Relaxed structures: P4/nmm HfSiS(001) on Fm-3m HfO2(110)

3 cells of HfSiS(001) on 2 of HfO2(110), with [100] along [1-10]; the film is strained by +1.4% and −4.4% in the plane and +1.6% along its normal. The learned potential PET-MAD placed the film on the substrate, for up to three pairs of terminations. DFT then relaxed up to 6 Å on each side of the interface, with the rest of the substrate held and the rest of the film rigid, and the same atoms of each slab alone.

The strained slab of P4/nmm HfSiS(001) alone (12 Hf, 12 S and 12 Si atoms), relaxed in r2SCAN+rVV10:
36
Lattice="3.5624 0 0 0 10.0759 0 0 0 28" pbc="T T F"
S 3.561 2.733 6.787
S 3.561 6.091 6.787
S 3.561 9.45 6.787
Hf 1.78 1.054 7.793
Hf 1.78 4.412 7.793
Hf 1.78 7.771 7.793
Si 3.561 1.053 9.927
Si 3.561 4.412 9.927
Si 3.561 7.771 9.927
Si 1.78 2.733 9.952
Si 1.78 6.092 9.952
Si 1.78 9.45 9.952
Hf 3.561 2.732 12.095
Hf 3.561 6.091 12.095
Hf 3.561 9.45 12.095
S 1.78 1.053 13.012
S 1.78 4.412 13.012
S 1.78 7.77 13.012
S 3.561 2.733 14.985
S 3.561 6.092 14.985
S 3.561 9.45 14.985
Hf 1.78 1.054 15.902
Hf 1.78 4.412 15.902
Hf 1.78 7.771 15.902
Si 3.559 1.054 18.03
Si 3.559 4.413 18.03
Si 3.559 7.771 18.03
Si 1.776 2.733 18.055
Si 1.776 6.092 18.055
Si 1.776 9.45 18.055
Hf 3.56 2.732 20.173
Hf 3.56 6.09 20.173
Hf 3.56 9.449 20.173
S 1.778 1.052 21.174
S 1.778 4.41 21.174
S 1.778 7.769 21.174
